Relaxed surfaces of N16B16MgSn6Se14Li2 (P3)

Miller indices refer to the conventional cell with roughly a = 10.0 Å, c = 10.2 Å. A slab's termination, or an adsorbate's site, needn't be the most stable one. Unless it was free, the lattice is the bulk crystal's, which may come from another functional.

A (0001) slab (16 B, 2 Li, 1 Mg, 16 N, 14 Se and 6 Sn atoms), relaxed in r2SCAN+rVV10 with the first 15 atoms held:
55
Lattice="10.0246 0 0 -5.0123 8.6816 0 0 0 22.2883" pbc="T T F"
Li 0 0 9.45
Se 2.196 0.418 10.686
Se 8.564 1.693 10.686
Se 5.012 2.894 10.717
Se 1.417 4.127 10.722
Se -2.146 5.391 10.722
Se 4.277 6.571 10.686
Se 0.73 7.845 10.722
Mg 0 0 12.29
Sn 6.463 1.234 12.281
Sn 2.85 2.467 12.281
Sn -0.712 3.701 12.3
Sn 5.724 4.98 12.281
Sn 2.163 6.215 12.3
Sn -1.451 7.448 12.3
N 2.507 -0.001 7.145
N -1.253 2.171 7.145
N 3.758 6.511 7.145
N 5.012 0 7.175
N 7.518 0 7.187
B 2.51 1.448 7.181
B 5.012 1.447 7.191
B 7.516 1.45 7.181
B -0.001 1.463 7.19
N 1.253 2.171 7.187
N 3.759 2.17 7.185
N 6.266 2.17 7.185
B -1.253 3.621 7.172
B 1.254 3.622 7.191
B 3.759 3.617 7.191
B 6.265 3.617 7.191
N -2.506 4.34 7.175
N 0 4.341 7.184
N 2.506 4.341 7.175
N 5.012 4.341 7.185
B -2.502 5.785 7.191
B 0 5.788 7.194
B 2.503 5.786 7.172
B 5.011 5.784 7.181
N -3.759 6.511 7.187
N -1.253 6.511 7.184
N 1.253 6.511 7.184
B 3.746 7.949 7.19
B -3.745 7.951 7.19
B -1.25 7.957 7.172
B 1.249 7.956 7.191
N 0 0 7.292
Se 4.285 0.835 13.855
Se 0.736 2.105 13.9
Se 7.159 3.294 13.855
Se 3.593 4.553 13.855
Se 0 5.788 13.856
Se -3.557 6.992 13.9
Se 2.821 8.266 13.9
Li 0 0 15.117

A (2-1-11) slab (48 B, 6 Li, 3 Mg, 48 N, 42 Se and 18 Sn atoms), relaxed in r2SCAN+rVV10 with the first 84 atoms held:
165
Lattice="14.2824 0 0 3.7282 13.7872 0 0 0 29.8663" pbc="T T F"
Se 7.75 3.801 11.656
Sn 4.326 11.138 11.731
Se 11.475 4.641 11.798
Se 5.184 6.627 12.306
Sn 12.395 0.109 12.377
Li 5.328 4.079 12.42
Se 9.011 7.425 12.414
N 4.639 0.816 12.571
B 2.827 3.096 12.574
N 1.999 4.266 12.571
B 14.493 6.539 12.552
N 13.613 7.688 12.551
B 11.867 10 12.553
N 10.976 11.136 12.552
B 9.233 13.436 12.559
Sn 9.858 2.886 13.041
Se 2.713 9.366 12.98
Se 6.458 10.141 13.098
Se 14.475 12.135 13.636
B 3.73 1.029 13.682
N 2.817 2.157 13.657
B 15.38 4.49 13.689
Mg 7.351 5.628 13.675
N 14.493 5.627 13.675
B 12.74 7.925 13.671
N 11.886 9.098 13.693
B 10.082 11.368 13.661
N 9.216 12.521 13.675
Se 3.958 12.909 13.714
Se 8.246 1.115 14.253
Sn 4.845 8.37 14.309
Se 11.99 1.889 14.37
N 3.729 0.121 14.799
B 1.952 2.41 14.798
N 1.092 3.569 14.801
B 13.606 5.85 14.791
N 12.704 6.989 14.779
B 10.972 9.331 14.772
N 10.064 10.439 14.779
B 8.337 12.759 14.799
Se 5.692 3.831 14.936
Li 9.373 7.175 14.929
Se 9.52 4.629 15.044
Sn 16.591 11.146 14.972
Sn 10.377 0.117 15.62
Se 3.228 6.615 15.553
Se 6.953 7.455 15.695
B 2.849 0.36 15.923
N 1.969 1.508 15.923
B 14.493 3.806 15.924
N 13.615 4.956 15.924
B 11.871 7.225 15.922
N 10.971 8.399 15.921
B 9.213 10.706 15.924
N 8.336 11.848 15.924
Sn 7.844 2.898 16.227
Se 14.996 9.348 16.152
Se 4.439 10.188 16.294
Se 12.43 12.174 16.802
Sn 5.359 5.656 16.874
Li 12.574 9.626 16.916
Se 16.257 12.972 16.911
B 1.103 1.76 17.049
N 14.494 2.896 17.049
B 7.457 12.086 17.048
N 6.577 13.235 17.047
B 12.751 5.196 17.056
N 11.885 6.363 17.067
B 10.073 8.643 17.071
N 9.245 9.813 17.067
Se 6.231 1.126 17.476
Sn 2.822 8.433 17.537
Se 9.976 1.901 17.595
Se 3.711 3.894 18.133
N 1.121 0.858 18.189
B 13.6 3.128 18.158
N 12.734 4.281 18.171
Se 7.476 4.669 18.21
B 10.976 6.576 18.178
N 10.063 7.704 18.154
B 8.344 10.037 18.185
N 7.457 11.174 18.171
Mg 14.598 11.175 18.171
B 5.704 13.472 18.167
Se 4.779 12.301 7.121
Se 12.911 1.686 7.768
N 6.385 2.212 8.02
Li 17.066 10.798 7.985
N 12.776 12.568 8.026
N 3.822 5.712 8.067
N 15.706 9.326 8.231
B 7.003 1.118 8.343
Se 10.276 4.416 8.361
B 4.442 4.618 8.386
B 13.409 11.497 8.376
B 16.224 8.153 8.506
Sn 6.253 11.215 8.797
B 5.524 2.388 9.136
Se 7.323 6.593 9.124
B 11.895 12.737 9.142
Mg 0.081 0.143 9.194
N 7.228 0.059 9.188
N 4.624 3.536 9.219
B 2.923 5.858 9.159
B 14.656 9.392 9.245
N 13.666 10.442 9.22
N 2.042 7.019 9.251
Se 8.402 10.192 9.55
Sn 11.775 2.793 9.699
Se 4.702 9.335 9.744
B 6.332 0.298 10.323
N 5.45 1.448 10.282
B 3.698 3.765 10.322
N 2.816 4.898 10.283
N 14.546 8.411 10.332
B 12.729 10.669 10.341
N 11.857 11.814 10.3
Sn 9.254 5.508 10.435
B 15.393 7.241 10.366
Se 16.519 12.091 10.406
Se 5.968 13.028 10.63
Se 10.244 1.069 11.016
Sn 6.958 8.33 11.001
Se 13.966 1.945 11.274
B 4.618 1.69 11.425
B 1.97 5.154 11.426
N 15.368 6.295 11.435
B 13.63 8.614 11.44
N 12.737 9.746 11.435
B 10.973 12.043 11.422
N 10.094 13.191 11.437
N 3.767 2.885 11.477
Li 1.508 0.858 12.441
Se 15.52 6.624 18.759
Sn 8.236 0.143 18.91
Se 4.975 7.454 18.916
B 14.424 0.994 19.275
N 13.581 2.164 19.269
B 11.845 4.479 19.34
N 10.986 5.652 19.298
B 9.182 7.913 19.34
N 8.321 9.08 19.283
Se 12.996 9.077 19.312
B 6.573 11.356 19.336
N 5.708 12.53 19.281
Sn 5.934 3.001 19.5
Se 16.733 10.208 19.618
B 12.648 2.696 20.127
Sn 3.416 5.729 20.139
B 7.381 9.589 20.144
B 4.703 12.976 20.067
B 10.045 6.161 20.16
Se 10.474 12.006 20.244
Se 14.136 12.923 20.219
N 14.276 0.006 20.35
N 11.802 3.608 20.476
N 9.164 7.056 20.48
N 6.507 10.491 20.468
Se 7.777 1.842 20.835
Sn 15.201 8.462 20.77
Li 16.505 12.633 20.807
Sn 12.622 10.989 20.975
Se 4.901 4.18 21.56
Se 2.307 6.877 22.219
Se 13.964 9.769 22.745
